Relaxed structures from a DFT study of these cases:
- the reaction OH* + BuPO3H2 → O2P(OH)Bu* + H2O (BuPO3H2 = butylphosphonic acid) on amorphous Ta2O5 with 4.7 OH per nm²
- the reaction BuPO3H2 → O2P(OH)Bu* + H* (by O-H scission; BuPO3H2 = butylphosphonic acid) on amorphous Ta2O5 with 4.7 OH per nm²
- butylphosphonic acid adsorbed on amorphous Ta2O5 with 4.7 OH per nm²
- the reaction BuPO3H2 → PC4H10O3* + H* (BuPO3H2 = butylphosphonic acid) on amorphous Ta2O5 with 4.7 OH per nm²

They can include metastable forms and reference structures, such as a clean host or a free molecule. Learned potentials proposed many of the starting structures, and made any amorphous part.

A slab (C4H23O69PTa24), relaxed in r2SCAN+rVV10 with the first 49 atoms held:
121
Lattice="11.1278 0 0 -0.443 11.4116 0 0 0 35" pbc="T T F"
H 3.724 9.519 6
H 2.882 7.387 6.176
O 2.842 9.295 6.318
O 2.924 6.495 6.567
H 0.595 9.244 6.573
H 1.854 0.684 7.546
O 0.745 9.534 7.479
H 6.773 5.905 7.679
O 9.882 7.999 7.74
O 7.698 6.181 7.752
O 4.599 10.291 7.785
O 2.536 0.328 8.125
O 4.84 5.154 8.054
Ta 2.679 9.712 8.248
Ta 3.183 6.081 8.387
O 7.596 0.341 8.471
O 9.711 10.951 8.577
H 5.228 4.593 8.747
O 1.61 5.16 8.701
O 10.525 2.332 8.774
O 10.202 5.142 8.752
Ta 9.133 6.652 8.841
O 3.209 7.957 8.753
Ta 5.841 0.005 9.033
O 1.934 2.64 8.963
Ta 10.502 9.309 9.037
O 4.866 1.625 9.154
Ta 9.224 1.087 9.33
Ta 0.371 3.85 9.551
O 7.918 2.576 9.663
O 1.227 9.525 9.707
Ta 3.028 1.444 9.814
O 8.508 8.423 9.819
O 3.427 10.754 9.916
O -0.254 7.551 10.129
O 3.652 5.793 10.381
O 8.093 5.995 10.474
O 5.946 4.169 10.618
O 5.814 10.594 10.649
Ta 7.89 4.029 10.814
O 9.86 3.814 10.904
O 9.649 0.663 11.041
O 5.704 8.032 10.97
O 10.435 9.963 11.014
O 1.763 1.004 11.234
O 3.557 2.826 11.165
O 1.224 3.877 11.188
Ta 7.494 7.897 11.373
O 2.809 8.551 11.393
Ta 0.818 8.417 11.549
Ta 4.331 4.616 11.55
Ta 4.377 9.519 11.613
Ta -0.201 11.403 12.211
O 1.236 6.732 12.387
O 7.733 9.401 12.467
O 3.762 11.218 12.505
O -0.052 2.024 12.561
O 7.985 3.49 12.565
Ta 1.934 2.726 12.713
O 1.011 9.987 12.71
O 10.255 8.096 12.772
O 5.367 5.568 12.866
Ta 10.01 3.572 12.99
O 2.923 4.607 12.957
O 9.922 5.426 13.018
O 7.717 6.835 13.011
O 4.83 9.023 13.353
O 3.547 2.306 13.709
O 9.724 11.097 13.703
O 1.622 0.873 13.762
O 0.768 3.927 13.818
Ta 1.743 5.839 14.024
Ta 3.469 0.386 14.073
Ta 9.671 6.997 14.11
O 2.975 7.272 14.233
Ta 8.226 10.14 14.166
O 6.713 11.274 14.219
Ta 6.491 5.974 14.311
O 9.326 3.176 14.71
O 0.171 6.594 14.961
O 8.67 8.475 14.981
O 2.91 10.11 15.042
O 6.321 4.256 15.132
O 8.314 5.722 15.226
Ta 3.992 8.556 15.152
O 5.632 7.249 15.265
O 4.846 0.822 15.439
O 2.451 5.145 15.73
H 3.146 4.484 15.801
Ta 8.007 3.828 15.944
Ta 6.549 0.365 16.008
O 7.426 2.017 16.149
O 5.407 9.748 16.211
O 8.004 10.749 16.167
H 6.065 9.15 16.587
H 10.656 3.831 16.744
H 3.033 6.919 16.832
O 3.385 7.823 16.807
H 8.389 10.321 16.936
O 9.791 4.039 17.112
O 7.317 4.194 17.753
H 8.903 8.636 17.78
O 6.437 0.361 17.99
H 9.68 3.834 18.149
H 8.606 6.297 18.187
H 7.018 7.022 18.273
H 5.522 11.075 18.451
C 7.987 6.969 18.785
C 8.65 8.34 18.802
H 6.708 1.761 18.956
P 7.621 3.777 19.231
H 8.007 9.102 19.253
O 9.097 3.564 19.404
H 9.585 8.32 19.367
O 6.725 2.542 19.575
H 5.943 5.269 19.923
C 7.802 6.387 20.186
C 6.972 5.095 20.25
H 8.785 6.2 20.627
H 7.31 7.128 20.824
H 6.926 4.719 21.275

A slab (C4H23O69PTa24), relaxed in r2SCAN+rVV10 with the first 49 atoms held:
121
Lattice="11.1278 0 0 -0.443 11.4116 0 0 0 35" pbc="T T F"
H 3.724 9.519 6
H 2.882 7.387 6.176
O 2.842 9.295 6.318
O 2.924 6.495 6.567
H 0.595 9.244 6.573
H 1.854 0.684 7.546
O 0.745 9.534 7.479
H 6.773 5.905 7.679
O 9.882 7.999 7.74
O 7.698 6.181 7.752
O 4.599 10.292 7.785
O 2.536 0.328 8.125
O 4.84 5.154 8.054
Ta 2.679 9.712 8.248
Ta 3.183 6.081 8.387
O 7.596 0.341 8.471
O 9.711 10.951 8.577
H 5.228 4.592 8.747
O 1.61 5.16 8.701
O 10.525 2.332 8.774
O 10.202 5.142 8.752
Ta 9.133 6.652 8.841
O 3.209 7.957 8.753
Ta 5.841 0.005 9.033
O 1.934 2.64 8.963
Ta 10.502 9.309 9.037
O 4.866 1.625 9.154
Ta 9.224 1.087 9.33
Ta 0.372 3.85 9.551
O 7.918 2.576 9.663
O 1.227 9.526 9.707
Ta 3.028 1.444 9.814
O 8.508 8.423 9.819
O 3.427 10.754 9.916
O -0.254 7.551 10.129
O 3.652 5.792 10.381
O 8.093 5.994 10.474
O 5.946 4.169 10.618
O 5.814 10.594 10.649
Ta 7.89 4.029 10.814
O 9.86 3.814 10.904
O 9.649 0.663 11.041
O 5.704 8.032 10.97
O 10.435 9.963 11.014
O 1.763 1.004 11.234
O 3.557 2.826 11.165
O 1.224 3.877 11.188
Ta 7.494 7.897 11.373
O 2.809 8.551 11.393
Ta 0.818 8.415 11.549
Ta 4.33 4.614 11.551
Ta 4.376 9.521 11.61
Ta -0.196 11.404 12.206
O 1.235 6.732 12.387
O 7.73 9.404 12.463
O 3.764 11.225 12.501
O -0.054 2.025 12.565
O 7.982 3.489 12.565
Ta 1.93 2.731 12.716
O 1.013 9.987 12.708
O 10.252 8.097 12.77
O 5.369 5.553 12.874
Ta 10.003 3.572 12.995
O 2.918 4.612 12.954
O 9.916 5.424 13.024
O 7.714 6.836 13.014
O 4.83 9.029 13.349
O 3.548 2.316 13.711
O 9.738 11.095 13.704
O 1.629 0.876 13.759
O 0.763 3.93 13.821
Ta 1.742 5.842 14.028
Ta 3.477 0.396 14.07
Ta 9.668 7.001 14.112
O 2.967 7.283 14.234
Ta 8.234 10.147 14.157
O 6.745 11.317 14.208
Ta 6.49 5.97 14.317
O 9.312 3.182 14.716
O 0.169 6.599 14.961
O 8.669 8.482 14.977
O 2.913 10.124 15.043
Ta 3.99 8.566 15.146
O 6.324 4.264 15.162
O 8.316 5.73 15.238
O 5.624 7.246 15.26
O 4.866 0.831 15.427
O 2.464 5.144 15.721
H 3.164 4.488 15.794
Ta 6.568 0.376 15.998
Ta 8.018 3.845 15.971
O 7.429 2.035 16.203
O 5.429 9.753 16.164
O 8.019 10.75 16.158
H 6.088 9.147 16.525
H 10.654 3.76 16.742
O 3.396 7.849 16.812
H 3.052 6.943 16.856
H 8.379 10.266 16.907
O 9.809 4.015 17.128
O 7.352 4.249 17.794
O 6.428 0.311 17.977
H 9.673 3.704 18.147
H 6.783 6.633 18.255
H 8.656 8.239 18.268
H 7.137 9.159 18.327
H 5.495 11.022 18.415
H 6.658 1.666 18.891
C 7.767 8.449 18.871
P 7.623 3.661 19.222
C 7.008 7.165 19.183
O 9.082 3.317 19.341
O 6.643 2.476 19.481
H 6.043 7.406 19.641
H 8.804 6.101 19.736
H 8.091 8.954 19.784
C 7.794 6.262 20.13
C 7.115 4.908 20.393
H 6.026 4.996 20.366
H 7.925 6.782 21.083
H 7.383 4.513 21.376

A slab (H12O66Ta24), relaxed in r2SCAN+rVV10 with the first 49 atoms held:
102
Lattice="11.1278 0 0 -0.443 11.4116 0 0 0 35" pbc="T T F"
H 3.724 9.519 6
H 2.882 7.387 6.176
O 2.842 9.295 6.318
O 2.924 6.495 6.567
H 0.595 9.244 6.573
H 1.854 0.684 7.546
O 0.745 9.534 7.479
H 6.773 5.905 7.679
O 9.882 7.999 7.74
O 7.698 6.181 7.752
O 4.599 10.292 7.785
O 2.536 0.328 8.125
O 4.84 5.154 8.054
Ta 2.679 9.712 8.248
Ta 3.183 6.081 8.387
O 7.596 0.341 8.471
O 9.711 10.951 8.577
H 5.228 4.592 8.747
O 1.61 5.16 8.701
O 10.525 2.332 8.774
O 10.202 5.142 8.752
Ta 9.133 6.652 8.841
O 3.209 7.957 8.753
Ta 5.841 0.005 9.033
O 1.934 2.64 8.963
Ta 10.502 9.309 9.037
O 4.866 1.625 9.154
Ta 9.224 1.087 9.33
Ta 0.372 3.85 9.551
O 7.918 2.576 9.663
O 1.227 9.526 9.707
Ta 3.028 1.444 9.814
O 8.508 8.423 9.819
O 3.427 10.754 9.916
O -0.254 7.551 10.128
O 3.652 5.792 10.381
O 8.093 5.994 10.474
O 5.946 4.169 10.618
O 5.814 10.594 10.649
Ta 7.89 4.029 10.814
O 9.86 3.814 10.904
O 9.649 0.663 11.041
O 5.704 8.032 10.97
O 10.435 9.963 11.014
O 1.763 1.004 11.234
O 3.557 2.826 11.165
O 1.224 3.877 11.188
Ta 7.494 7.897 11.373
O 2.809 8.551 11.393
Ta 0.811 8.427 11.544
Ta 4.327 4.612 11.552
Ta 4.378 9.512 11.611
Ta -0.207 11.404 12.217
O 1.215 6.758 12.401
O 7.701 9.409 12.467
O 3.764 11.203 12.512
O -0.041 2.03 12.561
O 8.009 3.507 12.584
Ta 1.953 2.715 12.717
O 10.201 8.1 12.714
O 0.993 9.983 12.724
O 5.372 5.517 12.887
Ta 10.042 3.594 12.973
O 2.921 4.594 12.95
O 9.953 5.433 12.997
O 7.693 6.826 13.001
O 4.824 8.997 13.341
O 3.57 2.28 13.682
O 9.698 11.11 13.692
O 1.624 0.87 13.77
O 0.791 3.925 13.84
Ta 1.749 5.84 14.013
Ta 3.471 0.369 14.082
Ta 9.652 7.023 14.084
O 3.071 7.154 14.206
Ta 8.193 10.159 14.161
Ta 6.485 5.958 14.327
O 6.699 11.304 14.254
O 9.394 3.172 14.746
O 0.15 6.665 14.915
O 8.654 8.491 14.971
O 2.897 10.062 15.011
Ta 3.996 8.528 15.144
O 8.329 5.691 15.167
O 6.291 4.29 15.261
O 5.664 7.249 15.276
O 4.82 0.784 15.468
O 2.345 5.279 15.814
Ta 8.021 3.771 15.873
Ta 6.523 0.348 16.077
O 5.42 9.687 16.126
O 7.995 10.759 16.177
O 7.362 2.039 16.268
H 1.895 4.585 16.302
H 6.1 9.092 16.465
H 2.985 6.87 16.755
O 3.336 7.781 16.76
H 8.413 10.34 16.933
O 8.615 4.238 17.6
H 8.803 5.118 17.931
O 6.331 0.137 17.971
H 5.459 10.822 18.424

A slab (C4H21O68PTa24), relaxed in r2SCAN+rVV10 with the first 49 atoms held:
118
Lattice="11.1278 0 0 -0.443 11.4116 0 0 0 35" pbc="T T F"
H 3.724 9.519 6
H 2.882 7.387 6.176
O 2.842 9.295 6.318
O 2.924 6.495 6.567
H 0.595 9.244 6.573
H 1.854 0.684 7.546
O 0.745 9.534 7.479
H 6.773 5.905 7.679
O 9.882 7.999 7.74
O 7.698 6.181 7.752
O 4.599 10.292 7.785
O 2.536 0.328 8.125
O 4.84 5.154 8.054
Ta 2.679 9.712 8.248
Ta 3.183 6.081 8.387
O 7.596 0.341 8.471
O 9.711 10.951 8.577
H 5.228 4.592 8.747
O 1.61 5.16 8.701
O 10.525 2.332 8.774
O 10.202 5.142 8.752
Ta 9.133 6.652 8.841
O 3.209 7.957 8.753
Ta 5.841 0.005 9.033
O 1.934 2.64 8.963
Ta 10.502 9.309 9.037
O 4.866 1.625 9.154
Ta 9.224 1.087 9.33
Ta 0.372 3.85 9.551
O 7.918 2.576 9.663
O 1.227 9.526 9.707
Ta 3.028 1.444 9.814
O 8.508 8.423 9.819
O 3.427 10.754 9.916
O -0.254 7.551 10.128
O 3.652 5.792 10.381
O 8.093 5.994 10.474
O 5.946 4.169 10.618
O 5.814 10.594 10.649
Ta 7.89 4.029 10.814
O 9.86 3.814 10.904
O 9.649 0.663 11.041
O 5.704 8.032 10.97
O 10.435 9.963 11.014
O 1.763 1.004 11.234
O 3.557 2.826 11.165
O 1.224 3.877 11.188
Ta 7.494 7.897 11.373
O 2.809 8.551 11.393
Ta 0.794 8.497 11.515
Ta 4.354 4.635 11.561
Ta 4.37 9.519 11.579
Ta 0.226 0.027 12.23
O 1.263 6.706 12.249
O 8.039 3.385 12.529
O 7.714 9.402 12.48
O 3.794 11.191 12.522
O -0.022 2.039 12.583
Ta 1.977 2.715 12.724
O 10.275 8.034 12.741
O 0.99 9.997 12.719
O 5.369 5.648 12.82
Ta 9.981 3.545 13.018
O 2.952 4.603 12.978
O 9.972 5.386 13.015
O 7.701 6.807 13.005
O 4.72 8.937 13.311
O 3.582 2.27 13.683
O 9.692 11.137 13.692
O 1.643 0.854 13.767
Ta 1.614 5.861 13.796
O 0.846 3.928 13.877
Ta 3.494 0.347 14.098
Ta 9.584 6.98 14.105
Ta 8.193 10.168 14.173
O 6.685 11.286 14.27
Ta 6.409 5.873 14.39
O 2.906 7.022 14.496
O 6.653 3.994 14.688
O 9.387 3.158 14.763
O 0.152 6.554 14.906
O 8.753 8.531 14.968
O 2.964 10.017 14.975
Ta 4.09 8.466 15.116
O 8.254 5.799 15.239
O 5.813 7.508 15.153
O 4.818 0.807 15.484
O 4.817 5.307 15.69
Ta 8.039 3.762 15.995
Ta 6.53 0.358 16.108
O 5.372 9.732 16.167
O 7.968 10.711 16.192
O 7.433 1.98 16.361
H 6.088 9.148 16.45
H 4.251 2.734 16.674
O 3.477 7.926 16.947
H 8.386 10.276 16.94
H 2.556 7.667 17.047
P 5.107 4.855 17.119
O 6.588 4.507 17.316
H 3.04 3.781 17.405
O 9.241 4.194 17.415
C 4.081 3.446 17.488
H 4.272 6.774 17.703
O 6.304 0.132 18.005
H 9.129 4.802 18.146
O 4.756 5.998 18.13
H 3.608 0.878 18.233
H 5.401 10.785 18.373
C 4.343 2.796 18.846
H 5.391 2.491 18.904
H 2.403 1.878 19.024
C 3.455 1.576 19.064
H 4.177 3.524 19.646
H 4.794 0.569 20.433
C 3.748 0.88 20.385
H 2.681 11.406 20.521
H 3.566 1.548 21.23

A slab (H12O66Ta24), relaxed in r2SCAN+rVV10 with the first 49 atoms held:
102
Lattice="11.1278 0 0 -0.443 11.4116 0 0 0 35" pbc="T T F"
H 3.724 9.519 6
H 2.882 7.387 6.176
O 2.842 9.295 6.318
O 2.924 6.495 6.567
H 0.595 9.244 6.573
H 1.854 0.684 7.546
O 0.745 9.534 7.479
H 6.773 5.905 7.679
O 9.882 7.999 7.74
O 7.698 6.181 7.752
O 4.599 10.292 7.785
O 2.536 0.328 8.125
O 4.84 5.154 8.054
Ta 2.679 9.712 8.248
Ta 3.183 6.081 8.387
O 7.596 0.341 8.471
O 9.711 10.951 8.577
H 5.228 4.592 8.747
O 1.61 5.16 8.701
O 10.525 2.332 8.774
O 10.202 5.142 8.752
Ta 9.133 6.652 8.841
O 3.209 7.957 8.753
Ta 5.841 0.005 9.033
O 1.934 2.64 8.963
Ta 10.502 9.309 9.037
O 4.866 1.625 9.154
Ta 9.224 1.087 9.33
Ta 0.372 3.85 9.551
O 7.918 2.576 9.663
O 1.227 9.526 9.707
Ta 3.028 1.444 9.814
O 8.508 8.423 9.819
O 3.427 10.754 9.916
O -0.254 7.551 10.128
O 3.652 5.792 10.381
O 8.093 5.994 10.474
O 5.946 4.169 10.618
O 5.814 10.594 10.649
Ta 7.89 4.029 10.814
O 9.86 3.814 10.904
O 9.649 0.663 11.041
O 5.704 8.032 10.97
O 10.435 9.963 11.014
O 1.763 1.004 11.234
O 3.557 2.826 11.165
O 1.224 3.877 11.188
Ta 7.494 7.897 11.373
O 2.809 8.551 11.393
Ta 4.313 4.605 11.556
Ta 0.808 8.419 11.57
Ta 4.364 9.516 11.556
Ta -0.214 11.394 12.228
O 1.322 6.836 12.545
O 7.658 9.4 12.491
O 3.806 11.178 12.518
O -0.044 2.021 12.582
O 7.999 3.515 12.586
Ta 1.946 2.727 12.721
O 10.222 8.063 12.72
O 1.015 9.982 12.711
O 2.901 4.635 12.947
O 5.382 5.477 12.895
Ta 10.02 3.589 12.977
O 9.944 5.422 13.012
O 7.691 6.829 13.024
O 4.814 8.916 13.282
O 3.596 2.316 13.648
O 9.713 11.002 13.664
O 1.668 0.879 13.771
O 0.767 3.93 13.83
Ta 3.532 0.417 14.072
Ta 1.715 5.796 14.132
Ta 9.625 7.033 14.111
O 7.398 0.279 14.174
Ta 8.128 10.193 14.186
Ta 6.505 5.881 14.334
O 2.938 7.246 14.634
O 9.37 3.144 14.761
O 0.104 6.583 14.975
O 8.703 8.516 14.999
O 3.039 10.117 15.032
Ta 4.141 8.587 15.067
O 8.34 5.682 15.189
O 4.967 0.854 15.346
O 6.344 4.216 15.271
O 5.594 7.083 15.321
O 6.104 9.667 15.371
O 2.365 4.973 15.746
Ta 8.08 3.767 15.947
Ta 6.666 0.429 15.986
H 6.433 9.153 16.12
O 8.205 10.962 16.154
H 3.052 5.248 16.353
O 7.39 2.095 16.543
H 8.5 10.425 16.894
O 4.202 8.637 17.044
H 4.569 7.886 17.518
O 8.715 4.353 17.625
O 5.708 11.042 17.63
H 5.134 10.259 17.704
H 9.25 5.134 17.788

A slab (C4H23O69PTa24), relaxed in r2SCAN+rVV10 with the first 49 atoms held:
121
Lattice="11.1278 0 0 -0.443 11.4116 0 0 0 35" pbc="T T F"
H 3.724 9.519 6
H 2.882 7.387 6.176
O 2.842 9.295 6.318
O 2.924 6.495 6.567
H 0.595 9.244 6.573
H 1.854 0.684 7.546
O 0.745 9.534 7.479
H 6.773 5.905 7.679
O 9.882 7.999 7.74
O 7.698 6.181 7.752
O 4.599 10.292 7.785
O 2.536 0.328 8.125
O 4.84 5.154 8.054
Ta 2.679 9.712 8.248
Ta 3.183 6.081 8.387
O 7.596 0.341 8.471
O 9.711 10.951 8.577
H 5.228 4.592 8.747
O 1.61 5.16 8.701
O 10.525 2.332 8.774
O 10.202 5.142 8.752
Ta 9.133 6.652 8.841
O 3.209 7.957 8.753
Ta 5.841 0.005 9.033
O 1.934 2.64 8.963
Ta 10.502 9.309 9.037
O 4.866 1.625 9.154
Ta 9.224 1.087 9.33
Ta 0.372 3.85 9.551
O 7.918 2.576 9.663
O 1.227 9.526 9.707
Ta 3.028 1.444 9.814
O 8.508 8.423 9.819
O 3.427 10.754 9.916
O -0.254 7.551 10.129
O 3.652 5.792 10.381
O 8.093 5.994 10.474
O 5.946 4.169 10.618
O 5.814 10.594 10.649
Ta 7.89 4.029 10.814
O 9.86 3.814 10.904
O 9.649 0.663 11.041
O 5.704 8.032 10.97
O 10.435 9.963 11.014
O 1.763 1.004 11.234
O 3.557 2.826 11.165
O 1.224 3.877 11.188
Ta 7.494 7.897 11.373
O 2.809 8.551 11.393
Ta 0.821 8.469 11.542
Ta 4.328 4.603 11.554
Ta 4.323 9.608 11.636
Ta 0.216 0 12.227
O -0.049 2.037 12.53
O 1.379 6.808 12.508
O 7.714 9.393 12.478
O 8.024 3.595 12.607
Ta 1.966 2.676 12.709
O 10.317 8.064 12.739
O 1.003 9.99 12.706
O 3.682 11.08 12.687
Ta 10.07 3.618 12.934
O 5.428 5.385 12.932
O 2.941 4.599 12.973
O 10.071 5.447 12.952
O 7.749 6.8 13.018
O 4.871 8.86 13.306
O 1.571 0.863 13.732
O 3.562 2.238 13.659
O 9.721 11.022 13.688
O 0.814 3.908 13.846
Ta 1.735 5.826 14.023
O 7.362 0.172 14.112
Ta 9.681 7.019 14.104
Ta 8.143 10.15 14.191
Ta 6.604 5.786 14.336
Ta 3.442 0.411 14.362
O 9.434 3.026 14.688
O 3.04 7.052 14.723
O 0.187 6.575 14.965
O 8.746 8.457 14.976
O 3.102 9.951 15.036
H 0.262 0.734 15.132
O 8.48 5.596 15.133
Ta 4.262 8.468 15.077
O 5.088 0.817 15.287
O 5.735 7.03 15.31
O 6.479 4.207 15.404
O 6.245 9.603 15.445
Ta 8.279 3.708 15.943
O 2.292 4.792 15.866
Ta 6.766 0.381 15.987
O 0.07 0.778 16.093
O 2.58 1.007 16.15
H 6.599 9.082 16.18
O 8.278 10.915 16.16
H 9.509 0.049 16.332
H 1.817 3.997 16.316
O 7.535 2.027 16.503
H 2.929 5.179 16.473
P 1.302 1.434 16.878
O 1.097 2.913 17.042
O 4.298 8.561 17.057
H 3.498 8.938 17.442
O 9.226 4.137 17.511
H 0.75 10.034 17.529
H 10.163 3.899 17.607
O 5.722 11.059 17.629
H 5.306 10.187 17.726
H 2.338 10.548 18.077
C 1.275 10.539 18.348
C 1.25 0.58 18.45
H 1.133 7.802 18.7
H 0.219 0.638 18.816
H 1.87 1.144 19.152
H 2.677 8.313 19.394
C 1.593 8.33 19.539
C 1.07 9.756 19.639
H 0.003 9.743 19.88
H 1.382 7.761 20.445
H 1.567 10.278 20.464
